Relaxed structures: P63/mmc WB2(10-12) on Fm-3m PbS(100)

2 cells of WB2(10-12) on 5 of PbS(100), with [1-210] along [001]; the film is strained by −0.1% and −1.1% in the plane and +0.5% along its normal. The learned potential PET-MAD placed the film on the substrate, for up to three pairs of terminations. DFT then relaxed up to 6 Å on each side of the interface, with the rest of the substrate held and the rest of the film rigid, and the same atoms of each slab alone.

The interface (80 B, 40 Pb, 40 S and 40 W atoms), relaxed in r2SCAN+rVV10:
200
Lattice="4.2033 4.2033 0 -12.6099 8.4066 0 0 0 48" pbc="T T F"
S 0.006 0.008 6.817
Pb -2.097 2.104 6.77
S -4.197 4.211 6.817
S 0.006 4.211 6.817
Pb -6.301 6.307 6.77
Pb -2.097 6.307 6.77
S -8.401 8.414 6.817
S -4.197 8.414 6.817
Pb -10.504 10.511 6.77
Pb -6.301 10.511 6.77
S -2.097 2.099 9.548
S -6.3 6.302 9.548
S -2.097 6.302 9.548
S -10.503 10.505 9.548
S -6.3 10.505 9.548
Pb -4.201 4.201 9.591
Pb 0.003 4.201 9.591
Pb -8.404 8.404 9.591
Pb -4.201 8.404 9.591
Pb -8.404 12.607 9.591
S 0 0 12.7
Pb -2.102 2.102 12.7
Pb 2.102 2.102 12.7
S -4.203 4.203 12.7
S 0 4.203 12.7
Pb -6.305 6.305 12.7
Pb -2.102 6.305 12.7
S -8.407 8.407 12.7
S -4.203 8.407 12.7
Pb -6.305 10.508 12.7
Pb 0 0 15.673
S -2.102 2.102 15.673
S 2.102 2.102 15.673
Pb -4.203 4.203 15.673
Pb 0 4.203 15.673
S -6.305 6.305 15.673
S -2.102 6.305 15.673
Pb -8.407 8.407 15.673
Pb -4.203 8.407 15.673
S -6.305 10.508 15.673
S 0 0 18.645
Pb -2.102 2.102 18.645
Pb 2.102 2.102 18.645
S -4.203 4.203 18.645
S 0 4.203 18.645
Pb -6.305 6.305 18.645
Pb -2.102 6.305 18.645
S -8.407 8.407 18.645
S -4.203 8.407 18.645
Pb -6.305 10.508 18.645
Pb 0 0 21.617
S -2.102 2.102 21.617
S 2.102 2.102 21.617
Pb -4.203 4.203 21.617
Pb 0 4.203 21.617
S -6.305 6.305 21.617
S -2.102 6.305 21.617
Pb -8.407 8.407 21.617
Pb -4.203 8.407 21.617
S -6.305 10.508 21.617
Pb -6.358 6.169 24.431
S -4.132 8.461 24.443
Pb 2.076 2.099 24.519
S -4.244 4.218 24.495
S -12.563 8.411 24.478
S -8.348 8.493 24.476
Pb -6.359 10.515 24.456
Pb -2.189 2.125 24.556
S -0.034 4.203 24.585
Pb -2.141 6.182 24.558
Pb -5.285 7.939 27.178
S -1.901 1.883 27.296
Pb 4.078 4.12 27.501
S -3.465 6.068 27.733
S 2.042 2.318 27.765
S -6.997 5.389 27.884
Pb -0.231 3.808 28.023
Pb -9.287 7.916 27.965
Pb -0.181 7.058 28.343
S -7.396 9.903 28.593
W -5.107 5.543 29.587
W -3.006 7.649 29.591
B -7.456 5.798 29.685
B -5.285 7.827 29.795
B -8.253 10.792 30.101
B -10.384 8.681 30.249
W 2.039 2.578 30.352
B -3.674 4.1 30.447
W -0.031 0.474 30.489
B -0.229 2.759 30.505
B 1.904 4.84 30.527
B -1.564 6.221 30.456
B -6.605 7.043 30.466
B -4.5 9.151 30.466
B -5.354 3.69 30.923
B -3.184 5.724 30.855
W -8.86 7.197 30.943
W -6.756 9.292 30.902
B -9.067 9.514 31.078
B -6.975 11.579 31.1
B -1.556 1.989 31.224
B 0.567 4.082 31.248
W 0.385 6.357 31.604
W -1.705 4.253 31.657
W -4.66 7.198 31.941
W -6.774 5.105 32.028
B -6.955 7.396 32.208
B -4.863 9.495 32.212
B -12.034 8.254 32.519
B -9.927 10.367 32.488
B -3.196 5.736 32.742
W 0.372 2.165 32.776
B -5.315 3.651 32.771
W 2.473 4.27 32.797
B -1.926 2.36 32.981
B 0.182 4.462 32.989
B -8.238 6.573 33.038
B -6.114 8.648 33.045
B -4.883 5.32 33.328
B -2.783 7.423 33.329
W -8.452 8.908 33.278
W -6.364 10.97 33.297
B -10.761 9.095 33.552
B -8.664 11.192 33.561
B -1.09 3.629 33.84
B 1.007 5.737 33.838
W -3.411 3.846 34.075
W -1.306 5.946 34.08
W -6.354 6.781 34.415
W -4.244 8.886 34.419
B -8.664 7 34.661
B -6.558 9.092 34.666
B 0.997 1.536 34.95
B 3.098 3.638 34.95
W -1.304 1.743 35.227
W 0.798 3.844 35.227
B -4.878 5.31 35.179
B -2.776 7.412 35.179
B -1.525 4.062 35.48
B 0.577 6.163 35.48
B -7.825 8.262 35.476
B -5.723 10.363 35.476
W -10.145 8.479 35.729
W -8.044 10.58 35.729
B -6.576 4.905 35.772
B -4.475 7.007 35.772
B 0.16 0.271 36.001
B 2.261 2.373 36.001
B -2.789 3.225 36.302
B -0.688 5.326 36.302
W -5.104 3.436 36.535
W -3.002 5.537 36.535
W -8.035 6.369 36.858
W -5.933 8.471 36.858
B -8.256 8.693 37.109
B -6.154 10.795 37.109
B -0.701 1.135 37.384
B 1.4 3.237 37.384
W -0.897 3.434 37.647
B -6.559 4.89 37.634
W 1.204 5.535 37.647
B -4.458 6.991 37.634
B -3.222 3.657 37.935
B -1.12 5.758 37.935
B -9.531 7.866 37.95
B -7.429 9.968 37.95
B -6.144 6.576 38.185
W -11.824 8.058 38.161
B -4.043 8.678 38.185
W -9.722 10.159 38.161
B 0.586 1.949 38.387
B 2.688 4.051 38.387
B -2.397 4.934 38.764
B -0.296 7.036 38.764
W -4.677 5.111 38.977
W -2.575 7.212 38.977
W -7.622 8.061 39.272
W -5.52 10.163 39.272
B -9.88 8.214 39.736
B -7.778 10.316 39.736
B -0.304 2.842 39.959
W -2.573 3.011 40.011
B 1.797 4.944 39.959
W -0.471 5.112 40.011
B -6.159 6.594 40.151
B -4.057 8.696 40.151
W 1.222 1.319 40.441
W 3.324 3.421 40.441
B -7.74 6.074 40.373
B -5.638 8.175 40.373
B -9.121 9.557 40.432
B -7.019 11.658 40.432
B -1.021 1.458 40.61
B 1.081 3.559 40.61
B -2.615 5.152 40.762
B -0.513 7.254 40.762
B -4.064 4.5 41.21
W -6.284 4.618 41.242
B -1.962 6.602 41.21
W -4.183 6.72 41.242

The strained slab of P63/mmc WB2(10-12) alone (80 B and 40 W atoms), relaxed in r2SCAN+rVV10:
120
Lattice="4.2033 4.2033 0 -12.6099 8.4066 0 0 0 25.6" pbc="T T F"
B -7.413 5.753 7.003
B -5.323 7.843 7.003
W -5.177 5.606 7.107
B -6.851 7.28 7.134
W -3.057 7.69 7.106
B -4.65 9.283 7.422
B -10.388 8.72 7.556
B -8.289 10.819 7.556
W -0.028 0.458 7.798
W 2.069 2.565 7.798
B -0.191 2.724 7.832
B -3.665 4.096 7.824
B 1.911 4.825 7.832
B -1.562 6.196 7.803
B -5.266 3.593 8.089
B -3.163 5.697 8.089
W -8.836 7.186 8.238
W -6.755 9.267 8.238
B -9.034 9.465 8.327
B -6.924 11.557 8.323
B -1.563 1.994 8.481
B 0.535 4.1 8.477
W -1.701 4.229 8.988
W 0.404 6.333 8.989
W -6.77 5.102 9.306
W -4.67 7.203 9.306
B -6.948 7.379 9.527
B -4.854 9.488 9.514
B -12.025 8.252 9.843
B -9.924 10.354 9.843
W 0.371 2.161 10.135
B -5.297 3.629 10.093
W 2.472 4.261 10.135
B -3.198 5.728 10.093
B -1.908 2.338 10.311
B 0.192 4.441 10.31
B -8.242 6.572 10.314
B -6.141 8.672 10.314
B -4.88 5.31 10.639
B -2.779 7.412 10.639
W -8.455 8.885 10.64
W -6.354 10.988 10.645
B -10.758 9.087 10.884
B -8.657 11.188 10.885
B -1.094 3.628 11.163
B 1.008 5.729 11.163
W -3.414 3.844 11.418
W -1.313 5.947 11.415
W -6.352 6.782 11.748
W -4.251 8.884 11.744
B -8.655 6.984 11.985
B -6.553 9.086 11.985
B 0.996 1.533 12.276
B 3.098 3.634 12.276
B -4.878 5.306 12.505
B -2.777 7.408 12.505
W -1.305 1.739 12.552
W 0.797 3.841 12.552
B -1.525 4.058 12.805
B 0.577 6.16 12.805
B -7.826 8.258 12.801
B -5.724 10.36 12.801
B -6.577 4.902 13.098
B -4.475 7.003 13.098
W -10.146 8.475 13.054
W -8.044 10.577 13.054
B 0.159 0.268 13.326
B 2.261 2.369 13.326
B -2.79 3.221 13.627
B -0.688 5.323 13.627
W -5.104 3.432 13.861
W -3.002 5.534 13.861
W -8.036 6.366 14.183
W -5.934 8.467 14.183
B -8.256 8.69 14.434
B -6.154 10.791 14.434
B -0.702 1.132 14.71
B 1.4 3.233 14.71
W -0.898 3.43 14.972
B -6.56 4.886 14.959
W 1.204 5.532 14.972
B -4.458 6.988 14.959
B -3.222 3.653 15.26
B -1.121 5.755 15.26
B -9.531 7.863 15.275
B -7.43 9.965 15.275
B -6.145 6.573 15.51
W -11.825 8.054 15.486
B -4.043 8.675 15.51
W -9.723 10.156 15.486
B 0.586 1.945 15.712
B 2.687 4.047 15.712
B -2.398 4.931 16.09
B -0.296 7.032 16.09
W -4.677 5.107 16.302
W -2.576 7.209 16.302
W -7.623 8.058 16.597
W -5.521 10.159 16.597
B -9.88 8.211 17.062
B -7.779 10.312 17.062
B -0.305 2.839 17.285
W -2.573 3.007 17.336
B 1.797 4.941 17.285
W -0.472 5.109 17.336
B -6.159 6.591 17.476
B -4.058 8.692 17.476
B -7.74 6.07 17.699
B -5.638 8.172 17.699
W 1.222 1.316 17.766
W 3.323 3.417 17.766
B -9.121 9.553 17.758
B -7.019 11.655 17.758
B -1.021 1.454 17.935
B 1.081 3.556 17.935
B -2.616 5.149 18.088
B -0.514 7.251 18.088
B -4.065 4.497 18.536
B -1.963 6.598 18.536
W -6.285 4.615 18.567
W -4.183 6.717 18.567
